Relaxed point defects in NaPrMo2O8 (I-4)

Each is one defect in a periodic cell, named by the atoms that it adds and removes. Nearby atoms may have rearranged, and its site needn't be the most stable one. Unless it was free, the lattice is the bulk crystal's, which may come from another functional.

O in place of one Mo atom (Mo9Na5O41Pr5, charge -6), loosely relaxed in r2SCAN:
60
Lattice="-7.9648 -2.6549 5.7764 -7.9648 -2.6549 -5.7764 2.6549 -7.9648 5.7764" pbc="T T T"
O -6.698 -4.294 -3.769
Mo -8.174 -5.066 -3.139
Pr -5.288 -2.484 -2.9
O -7.273 -6.381 -2.213
O -8.871 -4.116 -1.738
O -4.626 -6.449 -1.08
O -9.852 -6.599 -0.935
O -5.988 -3.946 -0.924
O -11.459 -4.047 -0.829
Na -8.024 -8.026 -0.069
Mo -10.511 -5.285 0.044
Mo -5.272 -5.239 0.046
Na -2.518 -2.705 -0.001
O -6.699 -5.946 0.863
O -3.951 -4.371 0.862
O -9.221 -4.56 1.001
O -11.687 -6.047 1.129
O -3.94 -9.191 1.479
O -1.434 -1.411 1.541
O -4.264 -6.766 1.72
O -1.12 -3.864 1.798
O -6.666 -9.009 1.854
O -11.953 -8.653 1.909
O -9.268 -7.209 1.916
O -6.674 -3.36 2.054
O -4.314 -1.831 2.34
Mo -5.194 -8.242 2.537
Mo -10.626 -7.924 2.829
Pr -2.693 -5.364 2.823
Pr -8.033 -10.752 2.921
Pr -7.817 -5.365 2.923
Mo -5.555 -2.695 3.32
O -6.111 -6.929 3.452
O -4.37 -4.035 3.739
O -11.646 -11.716 3.815
O -9.931 -9.235 3.782
O -11.334 -6.633 3.805
O -4.54 -9.189 3.942
O -9.616 -3.978 3.888
O -1.192 -6.857 3.992
O 1.267 -6.607 4.304
O -8.722 -6.807 4.748
O -6.837 -4.218 4.657
O -7.345 -9.28 4.818
O -3.569 -6.632 4.822
O -1.944 -9.335 4.932
O -6.122 -3.102 5.245
Na -10.848 -10.539 5.721
Mo -2.709 -7.918 5.709
Na -5.285 -10.599 5.83
Mo -8.033 -8.02 5.848
Na -5.22 -5.304 5.757
O -6.619 -7.218 6.602
O -9.37 -8.889 6.658
O -3.986 -8.605 6.703
O -1.496 -7.219 6.815
O -6.824 -9.748 7.57
O -9.017 -11.406 8.071
Pr -5.499 -7.906 8.654
Mo -7.712 -10.461 8.991

O in place of one Mo atom (Mo9Na5O41Pr5, charge +3, atomic moments summing to 0.8 μB), loosely relaxed in r2SCAN:
60
Lattice="-7.9648 -2.6549 5.7764 -7.9648 -2.6549 -5.7764 2.6549 -7.9648 5.7764" pbc="T T T"
O -9.185 -3.27 -4.681
Pr -5.247 -2.836 -3.054
Mo -7.966 -5.288 -2.894
O -7.198 -6.572 -1.949
O -8.686 -3.979 -1.929
O -4.592 -6.591 -0.984
O -9.801 -6.513 -1.04
O -11.418 -4.09 -1.013
O -5.995 -4.04 -1.033
Na -8.013 -7.932 -0.101
Mo -5.292 -10.586 0.009
Mo -10.635 -5.334 -0.026
Mo -5.364 -5.339 -0.016
Na -2.55 -2.752 0.033
Na -8.074 -2.712 0.108
O -6.711 -6.062 0.932
O -3.979 -9.876 0.967
O -11.825 -6.223 0.953
O -4.088 -4.672 1.035
O -9.439 -4.549 1.017
O -11.727 -8.997 1.813
O -9.233 -7.25 1.938
O -14.641 -7.219 1.891
O -6.61 -3.488 1.902
O -4.068 -1.884 1.912
O -6.249 -8.438 1.96
O -4.407 -7.089 2.004
O -1.311 -3.385 1.955
O -5.477 -7.622 2.653
Mo -10.517 -8.046 2.836
Pr -8.073 -5.247 2.859
Pr -2.641 -5.227 2.923
Mo -5.352 -2.668 2.859
Pr -7.962 -10.695 2.957
O -6.052 -6.88 3.61
O -11.364 -6.806 3.742
O -4.551 -3.921 3.829
O -9.773 -9.259 3.864
O -0.973 -6.794 3.874
O -10.025 -3.984 3.858
O -3.37 -8.954 4.299
O -8.618 -6.744 4.743
O -7.161 -9.293 4.796
O -2.166 -9.18 4.833
O -7.309 -3.928 4.761
O 1.842 -6.675 4.851
O -3.533 -6.362 4.967
Na -10.62 -10.696 5.716
Na -5.432 -5.198 5.736
Mo -7.953 -8.029 5.774
Mo -2.95 -7.596 6.052
O -6.702 -7.25 6.746
O -9.248 -8.719 6.794
O -4.048 -8.738 6.817
O -1.393 -7.205 6.797
O -9.34 -11.468 7.688
O -6.766 -9.856 7.783
Mo -8.087 -10.653 8.657
Pr -5.41 -8.006 8.717
O -3.508 -9.378 9.595

O in place of one Mo atom (Mo9Na5O41Pr5, charge +1, atomic moments summing to 0.9 μB), loosely relaxed in r2SCAN:
60
Lattice="-7.9648 -2.6549 5.7764 -7.9648 -2.6549 -5.7764 2.6549 -7.9648 5.7764" pbc="T T T"
Pr -5.252 -2.832 -3.021
Mo -8.008 -5.312 -2.892
O -7.204 -6.594 -1.963
O -8.733 -3.986 -1.949
O -9.834 -6.517 -1.08
O -11.398 -4.058 -1.035
O -6.043 -4.076 -1.049
O -4.584 -6.605 -0.938
Na -8.014 -7.925 -0.064
Mo -10.622 -5.309 -0.05
Mo -5.375 -5.338 0.009
Na -2.624 -2.739 0.029
Na -8.039 -2.71 0.069
O -3.964 -9.91 0.93
O -11.845 -6.14 0.916
O -6.712 -6.048 0.929
O -9.378 -4.562 0.973
O -4.115 -4.623 1.043
O -1.235 -0.627 1.063
O -14.704 -7.221 1.895
O -9.326 -7.246 1.93
O -6.619 -3.435 1.894
O -1.337 -3.423 1.949
O -4.048 -1.873 1.943
O -11.918 -8.734 2.054
O -6.315 -8.548 2.082
O -4.432 -7.161 2.066
O -5.478 -7.718 2.801
Pr -8.032 -5.31 2.846
Pr -7.969 -10.615 2.921
Mo -10.584 -7.988 2.941
Pr -2.723 -5.293 2.927
Mo -5.344 -2.656 2.862
O -6.119 -6.809 3.631
O -4.573 -3.923 3.833
O -9.805 -9.286 3.872
O -0.999 -6.792 3.885
O -11.34 -6.673 3.86
O -9.911 -3.96 3.863
O -3.26 -8.898 4.074
O -1.96 -9.288 4.711
O -8.665 -6.779 4.746
O 1.869 -6.672 4.825
O -7.289 -3.946 4.752
O -7.188 -9.323 4.856
O -3.481 -6.369 5.017
Na -10.62 -10.703 5.729
Mo -2.774 -7.8 5.734
Mo -13.255 -13.253 5.764
Mo -7.984 -8.043 5.792
Na -5.396 -5.267 5.782
O -1.391 -7.269 6.711
O -9.286 -8.729 6.803
O -3.942 -8.593 6.762
O -6.734 -7.252 6.764
O -9.233 -11.487 7.667
O -6.771 -9.823 7.807
Mo -8.059 -10.657 8.697
Pr -5.361 -7.962 8.705
O -3.499 -9.352 9.58

O in place of one Mo atom (Mo9Na5O41Pr5, charge -1, atomic moments summing to 2.5 μB), loosely relaxed in r2SCAN:
60
Lattice="-7.9648 -2.6549 5.7764 -7.9648 -2.6549 -5.7764 2.6549 -7.9648 5.7764" pbc="T T T"
Mo -7.937 -5.25 -3.024
Pr -5.281 -2.539 -2.865
O -8.76 -4.012 -2.053
O -7.17 -6.468 -2.001
O -4.554 -6.534 -1.052
O -9.931 -6.565 -0.991
O -11.371 -4.008 -0.968
O -6.052 -3.981 -0.969
Na -2.612 -2.737 -0.064
Na -8.009 -7.982 0.025
Mo -10.61 -5.28 0.014
Mo -5.316 -5.287 -0.035
Na -7.96 -2.681 -0.002
O -6.598 -6.071 0.904
O -9.27 -4.586 0.927
O -1.046 -1.127 0.851
O -4.092 -4.53 1.005
O -11.862 -5.987 1.053
O -4.035 -9.22 1.385
O -6.645 -8.875 1.948
O -11.901 -8.739 1.929
O -9.358 -7.175 1.937
O -3.962 -7.083 1.926
O -1.262 -3.508 1.907
O -14.532 -7.097 1.954
O -6.641 -3.455 2.016
O -4.048 -1.87 2.02
Mo -5.236 -8.13 2.749
Pr -7.969 -10.631 2.862
Mo -10.629 -7.978 2.893
Pr -7.926 -5.394 2.872
Pr -2.679 -5.289 2.891
Mo -5.371 -2.63 2.944
O -6.035 -6.764 3.621
O -9.722 -4.027 3.741
O -9.837 -9.286 3.801
O -0.882 -6.605 3.822
O -11.404 -6.706 3.856
O -4.632 -3.917 3.913
O -4.537 -9.218 3.965
O 1.236 -6.693 4.377
O -8.696 -6.793 4.718
O -7.241 -9.288 4.795
O -3.417 -6.69 4.836
O -1.873 -9.223 4.854
O -7.371 -4.072 5.096
Na -10.615 -10.572 5.755
Mo -7.961 -8.009 5.775
Mo -2.663 -7.954 5.812
Na -5.294 -5.294 5.844
O -8.093 -3.197 5.805
O -9.271 -8.708 6.728
O -6.701 -7.189 6.75
O -3.892 -8.722 6.839
O -1.393 -7.201 6.794
O -6.694 -9.832 7.567
O -9.139 -11.327 7.894
Pr -5.379 -7.973 8.675
Mo -7.786 -10.546 8.774
O -3.549 -9.35 9.661

O in place of one Mo atom (Mo9Na5O41Pr5, charge -3, atomic moments summing to 0.9 μB), loosely relaxed in r2SCAN:
60
Lattice="-7.9648 -2.6549 5.7764 -7.9648 -2.6549 -5.7764 2.6549 -7.9648 5.7764" pbc="T T T"
O -6.691 -4.552 -3.791
Mo -7.967 -5.337 -2.854
Pr -5.333 -2.637 -2.637
O -7.231 -6.696 -1.996
O -8.735 -4.026 -1.913
O -9.951 -6.503 -1.06
O -5.846 -4.276 -0.969
O -11.399 -3.974 -0.962
Na -8.127 -7.967 -0.08
Mo -15.858 -5.35 0.019
Mo -10.669 -5.275 -0.006
Na -7.896 -2.704 0.025
Na -2.646 -2.592 0.02
Mo -5.13 -5.543 0.2
O -6.694 -6.077 0.871
O -11.934 -6.022 0.974
O -9.376 -4.569 0.986
O -4.022 -9.908 1.05
O -4.2 -4.186 1.085
O -1.225 -0.674 1.053
O -4.054 -6.641 1.372
O -9.431 -7.21 1.829
O -12.004 -8.684 1.941
O -1.263 -3.416 1.912
O -6.736 -3.465 1.97
O -3.936 -1.85 2.045
O -6.841 -8.505 2.172
Mo -10.667 -7.978 2.849
Pr -7.99 -5.367 2.804
Pr -2.804 -5.34 2.755
Mo -5.325 -2.704 2.776
Pr -8.033 -10.605 2.85
O -5.786 -7.983 2.864
O -6.126 -6.876 3.565
O -9.82 -9.25 3.768
O -11.269 -6.619 3.801
O -0.812 -6.577 3.793
O -4.62 -3.964 3.802
O -9.655 -3.924 3.833
O -3.923 -9.281 4.482
O -12.444 -9.234 4.606
O -1.465 -9.074 4.654
O -8.609 -6.766 4.721
O -7.205 -9.355 4.839
O 1.965 -6.722 4.823
O -3.418 -6.629 4.814
O -7.189 -4.047 4.879
Mo -2.801 -8.124 5.562
Na -10.684 -10.627 5.791
Mo -7.897 -8.019 5.758
Na -5.256 -5.281 5.819
O -9.211 -8.671 6.733
O -1.496 -7.359 6.672
O -6.603 -7.25 6.709
O -3.765 -8.761 6.993
O -9.227 -11.398 7.742
O -6.778 -9.828 7.802
Pr -5.27 -8.008 8.668
Mo -8.02 -10.644 8.793
O -3.434 -9.482 9.633

O in place of one Mo atom (Mo9Na5O41Pr5, charge -5, atomic moments summing to 0.8 μB), loosely relaxed in r2SCAN:
60
Lattice="-7.9648 -2.6549 5.7764 -7.9648 -2.6549 -5.7764 2.6549 -7.9648 5.7764" pbc="T T T"
O -6.618 -4.303 -3.756
Mo -8.133 -5.04 -3.164
Pr -5.287 -2.451 -2.883
O -7.255 -6.387 -2.219
O -8.82 -4.099 -1.769
O -4.572 -6.437 -1.074
O -9.897 -6.594 -0.96
O -11.436 -4.017 -0.93
O -5.976 -3.926 -0.904
Na -8.031 -8.03 -0.134
Mo -10.577 -5.276 0.001
Mo -5.262 -5.232 0.041
Na -2.483 -2.687 0.004
O -6.686 -5.956 0.835
O -4.007 -4.345 0.939
O -9.278 -4.579 0.965
O -11.804 -6.005 1.053
O -3.967 -9.206 1.472
O -1.336 -1.339 1.498
O -4.213 -6.75 1.74
O -1.135 -3.815 1.798
O -6.663 -8.912 1.872
O -11.951 -8.69 1.941
O -9.335 -7.226 1.895
O -4.207 -1.835 2.138
O -6.683 -3.401 2.154
Mo -5.161 -8.195 2.55
Pr -2.672 -5.321 2.846
Pr -7.935 -10.701 2.874
Mo -10.638 -7.962 2.87
Pr -7.899 -5.476 2.855
Mo -5.45 -2.59 3.146
O -6.066 -6.853 3.476
O -9.894 -9.27 3.787
O -11.344 -6.641 3.809
O -9.601 -3.998 3.846
O -11.498 -11.759 3.884
O -1.124 -6.776 3.924
O -4.473 -3.897 3.914
O -4.518 -9.135 3.961
O 1.353 -6.666 4.324
O -8.72 -6.85 4.719
O -7.308 -9.287 4.822
O -1.922 -9.286 4.933
O -3.526 -6.634 4.856
O -7.184 -4.542 4.991
O -6.648 -3.313 5.027
Na -5.339 -10.582 5.782
Na -10.748 -10.532 5.787
Mo -8.01 -8.029 5.847
Mo -2.718 -7.93 5.763
Na -5.23 -5.374 5.849
O -6.614 -7.223 6.624
O -9.347 -8.855 6.684
O -3.967 -8.653 6.787
O -1.476 -7.214 6.815
O -6.797 -9.741 7.563
O -9.004 -11.393 8.048
Pr -5.515 -7.91 8.695
Mo -7.689 -10.455 8.967

Na in place of one O atom (Mo10Na6O39Pr5, charge +1), loosely relaxed in r2SCAN:
60
Lattice="-7.9648 -2.6549 5.7764 -7.9648 -2.6549 -5.7764 2.6549 -7.9648 5.7764" pbc="T T T"
O -6.731 -4.375 -3.846
Mo -7.966 -5.266 -2.898
Pr -5.251 -2.692 -2.762
O -7.125 -6.515 -1.965
O -8.791 -4.074 -1.876
O -4.554 -6.559 -0.951
O -6.084 -4.062 -0.967
O -9.817 -6.638 -0.942
O -11.342 -4.15 -0.93
Na -13.347 -5.103 -0.252
Na -7.953 -7.974 0.015
Mo -5.358 -5.332 0.039
Na -2.617 -2.661 0.024
Mo -5.55 -10.621 0.11
Mo -10.487 -5.35 0.063
O -11.808 -6.064 1.049
O -6.593 -6.138 1.024
O -9.264 -4.521 1.023
O -4.119 -4.563 1.064
O -1.411 -0.868 1.137
O -6.643 -3.489 1.804
O -3.993 -1.867 1.802
O -6.497 -8.918 1.859
O -4 -7.225 1.924
O -11.915 -8.741 1.978
O -9.341 -7.113 1.955
O -1.26 -3.482 1.979
Mo -5.317 -2.671 2.653
Mo -5.298 -8.024 2.837
Pr -8.008 -10.658 2.942
Mo -10.614 -7.945 2.885
Pr -7.94 -5.274 2.945
Pr -2.659 -5.303 2.923
O -9.902 -3.947 3.745
O -4.491 -9.276 3.792
O -9.823 -9.206 3.846
O -6.101 -6.754 3.784
O -0.824 -6.725 3.826
O -4.601 -3.872 3.758
O -11.388 -6.697 3.884
O -7.211 -9.21 4.794
O -1.884 -9.209 4.805
O -8.679 -6.687 4.828
O -3.424 -6.704 4.813
O 1.886 -6.611 4.875
O -7.274 -3.783 4.871
Na -5.335 -10.61 5.77
Na -10.614 -10.177 5.813
Mo -7.931 -7.949 5.813
Mo -2.635 -7.949 5.804
Na -5.291 -5.547 5.81
O -9.201 -8.696 6.818
O -3.887 -8.732 6.791
O -6.658 -7.184 6.787
O -1.412 -7.161 6.82
O -9.33 -11.419 7.656
O -6.719 -9.8 7.709
Mo -8.024 -10.624 8.596
Pr -5.323 -7.982 8.702
O -3.376 -9.363 9.45

Na in place of one O atom (Mo10Na6O39Pr5, charge +3), loosely relaxed in r2SCAN:
60
Lattice="-7.9648 -2.6549 5.7764 -7.9648 -2.6549 -5.7764 2.6549 -7.9648 5.7764" pbc="T T T"
Mo -7.849 -2.649 -5.651
O -6.689 -4.703 -3.724
Mo -8.067 -5.454 -2.879
Pr -5.445 -2.912 -2.665
O -7.372 -6.811 -1.958
O -8.873 -4.185 -1.942
O -4.645 -6.557 -1.02
O -10.077 -6.555 -0.894
O -6.26 -4.169 -0.865
O -11.394 -3.816 -0.828
Na -2.736 -2.802 0.025
Mo -5.357 -5.356 0.079
Mo -10.538 -5.119 0.054
Na -8.043 -7.795 0.157
O -9.144 -4.444 0.881
O -4.098 -4.575 1.039
O -3.882 -9.948 1.07
O -6.514 -6.212 1.098
O -1.077 -0.813 1.079
O -11.728 -5.42 1.356
O -11.895 -8.474 1.822
O -6.43 -8.856 1.878
O -9.361 -7.013 1.906
O -1.363 -3.517 1.878
O -6.597 -3.448 1.944
O -3.863 -7.31 1.961
O -4.106 -1.799 2.087
Pr -7.947 -10.618 2.879
Mo -5.231 -8.017 2.886
Mo -10.606 -7.832 2.859
Pr -7.906 -5.336 2.864
Pr -2.767 -5.248 2.915
Mo -5.425 -2.598 2.959
O -1.018 -7.005 3.457
O -9.881 -9.259 3.617
O -9.925 -3.998 3.635
O -6.048 -6.727 3.789
O -4.532 -9.301 3.887
O -4.657 -3.871 3.903
O -11.463 -6.739 3.963
O -7.249 -9.212 4.75
O -8.79 -6.743 4.678
O -1.934 -9.34 4.778
O -3.384 -6.757 4.757
O 1.639 -6.747 4.874
O -7.257 -3.904 4.856
Na -10.821 -10.415 5.271
Mo -8.048 -7.98 5.722
Mo -2.584 -7.994 5.738
Na -5.343 -5.427 5.667
Na -5.294 -10.564 5.837
O -1.214 -7.235 6.577
O -9.325 -8.797 6.653
O -6.797 -7.218 6.73
O -3.812 -8.628 6.857
Na -9.606 -10.942 7.371
O -6.525 -9.738 7.872
Pr -5.228 -7.663 8.507
Mo -7.339 -10.234 9.32
O -3.737 -9.375 9.705

Na in place of one O atom (Mo10Na6O39Pr5, charge +2, atomic moments summing to 0.9 μB), loosely relaxed in r2SCAN:
60
Lattice="-7.9648 -2.6549 5.7764 -7.9648 -2.6549 -5.7764 2.6549 -7.9648 5.7764" pbc="T T T"
Mo -7.749 -2.908 -5.391
O -6.844 -4.355 -4.007
Mo -8.13 -5.32 -3.077
Pr -5.408 -2.837 -2.702
O -7.251 -6.535 -2.151
O -8.914 -4.208 -1.969
O -4.672 -6.557 -1.015
O -10.014 -6.617 -0.886
O -6.232 -4.107 -0.92
O -11.392 -3.878 -0.874
Mo -5.395 -5.335 0.049
Mo -10.527 -5.169 0.013
Na -2.74 -2.706 0.035
Na -8.084 -7.838 0.144
O -9.168 -4.452 0.865
O -6.579 -6.198 1.033
O -4.13 -4.609 1.041
O -3.854 -9.799 1.097
O -1.294 -0.986 1.132
O -11.713 -5.485 1.31
O -1.414 -3.574 1.849
O -6.474 -8.884 1.946
O -11.967 -8.43 1.872
O -6.583 -3.497 1.889
O -3.865 -7.294 1.979
O -9.373 -7.071 1.957
O -4.086 -1.853 1.981
Pr -8.011 -10.626 2.861
Mo -5.229 -8.043 2.884
Mo -10.641 -7.848 2.913
Pr -7.922 -5.332 2.882
Pr -2.749 -5.286 2.912
Mo -5.391 -2.643 2.888
O -9.971 -4.038 3.603
O -9.978 -9.297 3.688
O -0.871 -6.835 3.701
O -6.056 -6.748 3.765
O -4.521 -9.29 3.927
O -4.598 -3.869 3.891
O -11.461 -6.703 3.991
O -1.9 -9.257 4.712
O -8.807 -6.812 4.681
O -7.254 -9.252 4.804
O -3.431 -6.709 4.756
O -7.292 -3.985 4.786
O 1.792 -6.937 5.035
Na -10.975 -10.582 5.425
Na -5.358 -5.377 5.61
Mo -2.613 -7.958 5.699
Mo -8.032 -7.991 5.752
Na -5.291 -10.562 5.86
O -1.324 -7.188 6.641
O -9.276 -8.812 6.733
O -6.781 -7.155 6.71
O -3.852 -8.639 6.766
Na -9.263 -10.904 7.429
O -6.494 -9.702 7.994
Pr -5.196 -7.699 8.5
Mo -7.241 -10.263 9.49
O -3.617 -9.33 9.536

Na in place of one Pr atom (Mo10Na6O40Pr4, charge -2), relaxed in r2SCAN:
60
Lattice="-7.9648 -2.6549 5.7764 -7.9648 -2.6549 -5.7764 2.6549 -7.9648 5.7764" pbc="T T T"
O -6.657 -4.511 -3.829
Mo -7.962 -5.3 -2.892
Pr -5.312 -2.658 -2.889
O -8.759 -4.006 -1.957
O -7.228 -6.483 -1.858
O -9.887 -6.587 -0.987
O -4.548 -6.478 -0.978
O -11.35 -4.034 -0.989
O -6.074 -3.982 -0.968
Na -7.901 -7.968 -0.053
Mo -10.621 -5.311 -0.003
Mo -5.326 -5.275 0.007
Na -2.653 -2.652 -0.003
O -4.053 -9.847 1.009
O -6.569 -6.078 1.009
O -11.897 -6.042 0.982
O -9.346 -4.578 0.984
O -4.069 -4.515 1.025
O -1.243 -0.791 1.022
O -6.583 -8.759 1.94
O -11.797 -8.701 1.855
O -9.318 -7.17 1.948
O -4.038 -7.166 1.938
O -6.617 -3.45 1.95
O -1.296 -3.466 1.966
O -4.016 -1.84 1.966
Pr -7.969 -10.617 2.883
Mo -10.61 -7.967 2.885
Mo -5.31 -7.963 2.884
Pr -7.965 -5.304 2.888
Pr -2.653 -5.308 2.882
Mo -5.312 -2.661 2.887
O -9.821 -9.271 3.823
O -4.512 -9.234 3.829
O -11.429 -6.668 3.804
O -6.104 -6.689 3.829
O -0.796 -6.655 3.818
O -4.513 -3.952 3.824
O -9.807 -3.945 3.801
O -11.357 -12.093 3.918
O -1.86 -9.208 4.747
O -8.757 -6.72 4.747
O -7.193 -9.219 4.76
O 1.892 -6.792 4.799
O -3.423 -6.707 4.761
O -7.2 -3.977 4.806
Na -10.685 -10.616 5.731
Na -5.302 -10.545 5.826
Mo -7.998 -7.978 5.765
Mo -2.621 -7.95 5.764
Na -5.317 -5.376 5.825
Mo -7.949 -2.686 5.782
O -9.291 -8.727 6.739
O -3.826 -8.728 6.747
O -6.796 -7.198 6.749
O -1.331 -7.199 6.739
O -6.792 -9.882 7.622
O -9.27 -11.414 7.723
Mo -7.975 -10.616 8.656
Na -5.292 -7.959 8.671

Na in place of one Mo atom (Mo9Na6O40Pr5, charge -5), loosely relaxed in r2SCAN:
60
Lattice="-7.9648 -2.6549 5.7764 -7.9648 -2.6549 -5.7764 2.6549 -7.9648 5.7764" pbc="T T T"
Mo -8.123 -5.043 -3.218
Pr -5.269 -2.501 -2.905
O -7.18 -6.337 -2.317
O -8.798 -4.097 -1.835
O -4.589 -6.467 -1.062
O -6.018 -3.941 -1.006
O -9.756 -6.62 -0.91
O -11.34 -3.985 -0.838
Na -8.009 -8.045 -0.057
Mo -10.527 -5.318 0.012
Mo -5.302 -5.216 -0.018
Na -7.966 -2.655 -0.001
Na -2.576 -2.698 0.053
O -6.634 -6.031 0.833
O -4 -4.447 0.904
O -9.253 -4.603 1
O -11.777 -6.029 1.058
O -3.998 -9.356 1.409
O -1.314 -1.263 1.407
O -6.622 -8.989 1.824
O -14.619 -6.94 1.82
O -1.228 -3.722 1.844
O -6.523 -3.489 1.829
O -11.932 -8.687 1.937
O -9.31 -7.242 1.936
O -4.077 -6.9 1.851
O -4.283 -1.87 2.313
Mo -5.151 -8.233 2.562
Pr -8.006 -10.772 2.869
Mo -10.62 -7.965 2.886
Pr -7.813 -5.351 2.901
Pr -2.655 -5.31 2.886
Mo -5.578 -2.814 3.212
O -6.095 -6.936 3.46
O -9.898 -9.275 3.836
O -11.343 -6.654 3.836
O -4.477 -9.177 3.945
O -1.066 -6.733 3.925
O -4.243 -3.886 3.925
O -11.644 -11.964 3.952
O -9.594 -3.966 3.951
O 1.39 -6.652 4.366
O -6.701 -3.967 4.365
O -8.687 -6.808 4.713
O -7.26 -9.333 4.772
O -1.935 -9.29 4.94
O -3.518 -6.655 4.869
Na -5.266 -5.232 5.716
Na -13.27 -13.272 5.774
Na -10.7 -10.576 5.831
Mo -7.974 -8.057 5.76
Mo -2.749 -7.957 5.792
O -6.64 -7.245 6.61
O -9.276 -8.829 6.681
O -4.025 -8.671 6.779
O -1.499 -7.243 6.836
O -6.752 -9.788 7.607
O -8.993 -11.404 8.091
Pr -5.463 -7.925 8.68
Mo -7.697 -10.462 8.99

Na in place of one Mo atom (Mo9Na6O40Pr5, charge -4, atomic moments summing to 0.9 μB), loosely relaxed in r2SCAN:
60
Lattice="-7.9648 -2.6549 5.7764 -7.9648 -2.6549 -5.7764 2.6549 -7.9648 5.7764" pbc="T T T"
O -6.687 -4.225 -3.954
Mo -8.126 -5.018 -3.198
Pr -5.246 -2.513 -2.883
O -7.177 -6.318 -2.337
O -8.801 -4.069 -1.829
O -4.587 -6.475 -1.068
O -6.018 -3.95 -1.009
O -9.777 -6.605 -0.925
O -11.361 -3.988 -0.831
Na -8.019 -8.04 -0.025
Mo -10.538 -5.314 0.02
Mo -5.306 -5.227 -0.025
Na -2.582 -2.71 0.021
O -6.631 -6.052 0.827
O -4.014 -4.469 0.92
O -9.261 -4.603 1.004
O -11.784 -6.033 1.065
O -3.966 -9.34 1.403
O -1.347 -1.283 1.403
O -6.589 -9.051 1.824
O -6.548 -3.493 1.823
O -11.933 -8.682 1.934
O -9.308 -7.248 1.934
O -4.058 -6.936 1.862
O -1.248 -3.686 1.857
O -4.304 -1.864 2.334
Mo -5.148 -8.257 2.58
Pr -8.031 -10.76 2.894
Mo -10.62 -7.965 2.886
Pr -7.824 -5.375 2.879
Pr -2.655 -5.309 2.886
Mo -5.602 -2.818 3.194
O -6.1 -6.957 3.439
O -9.903 -9.277 3.839
O -11.337 -6.652 3.838
O -4.472 -9.202 3.949
O -1.028 -6.713 3.912
O -9.535 -3.934 3.95
O -4.278 -3.904 3.913
O 1.373 -6.619 4.37
O -6.684 -4 4.369
O -8.689 -6.8 4.707
O -7.259 -9.325 4.769
O -1.914 -9.285 4.945
O -3.495 -6.668 4.853
Na -5.256 -5.236 5.749
Na -10.695 -10.565 5.8
Na -5.31 -10.619 5.775
Mo -7.97 -8.046 5.752
Mo -2.737 -7.961 5.799
Na -7.965 -2.655 5.775
O -6.644 -7.224 6.605
O -9.261 -8.806 6.698
O -4.017 -8.672 6.781
O -1.491 -7.24 6.842
O -6.725 -9.784 7.602
O -8.974 -11.408 8.11
Pr -5.451 -7.899 8.656
Mo -7.673 -10.46 8.97
O -3.741 -9.341 9.726

Pr in place of one O atom (Mo10Na5O39Pr6, charge +1, atomic moments summing to 1.8 μB), loosely relaxed in r2SCAN:
60
Lattice="-7.9648 -2.6549 5.7764 -7.9648 -2.6549 -5.7764 2.6549 -7.9648 5.7764" pbc="T T T"
O -6.659 -4.107 -3.897
Mo -7.897 -5.16 -3.036
Pr -5.056 -2.669 -2.562
O -7.032 -6.336 -2.066
O -8.755 -4.055 -1.963
O -6.2 -9.09 -0.939
O -9.862 -6.57 -0.922
O -4.495 -6.502 -0.907
O -11.468 -4.123 -0.88
O -6.037 -4.046 -0.892
Pr -13.937 -5.35 -0.134
Na -8.008 -7.899 -0.01
Na -7.939 -2.649 0.017
Mo -10.589 -5.321 0.084
Mo -5.353 -5.332 0.103
Na -2.674 -2.852 0.223
O -6.633 -6.197 0.957
O -9.363 -4.474 1.004
O -1.483 -0.886 1.045
O -9.304 -9.763 1.06
O -11.906 -6.087 1.074
O -4.151 -4.534 1.189
O -6.685 -3.587 1.792
O -4.03 -7.287 1.885
O -9.388 -7.136 1.937
O -1.186 -3.477 1.939
O -6.477 -8.882 2.014
O -11.887 -8.71 2.027
O -3.873 -1.852 1.987
Mo -5.321 -2.721 2.579
Mo -5.247 -8.036 2.941
Pr -7.945 -5.349 2.875
Pr -7.961 -10.654 2.963
Mo -10.569 -7.98 2.95
Pr -2.666 -5.273 2.991
O -9.734 -3.742 3.616
O -4.355 -9.308 3.83
O -6.037 -6.722 3.836
O -0.891 -6.663 3.777
O -9.772 -9.276 3.852
O -4.708 -3.91 3.934
O -11.271 -6.717 3.995
O -7.495 -4.031 4.709
O -7.091 -9.203 4.836
O -3.368 -6.783 4.797
O -8.66 -6.854 4.854
O -1.666 -9.254 4.956
Mo 1.651 -8.167 5.264
Na -5.102 -5.725 5.747
Na -10.53 -10.12 5.82
Mo -2.51 -7.962 5.823
Mo -7.823 -7.987 5.894
O -3.746 -8.746 6.821
O -6.613 -7.025 6.784
O -9.099 -8.794 6.92
O -6.644 -9.589 7.576
O -9.444 -11.486 7.678
Mo -8.077 -10.436 8.323
Pr -5.276 -7.946 8.691
O -3.497 -9.379 9.469
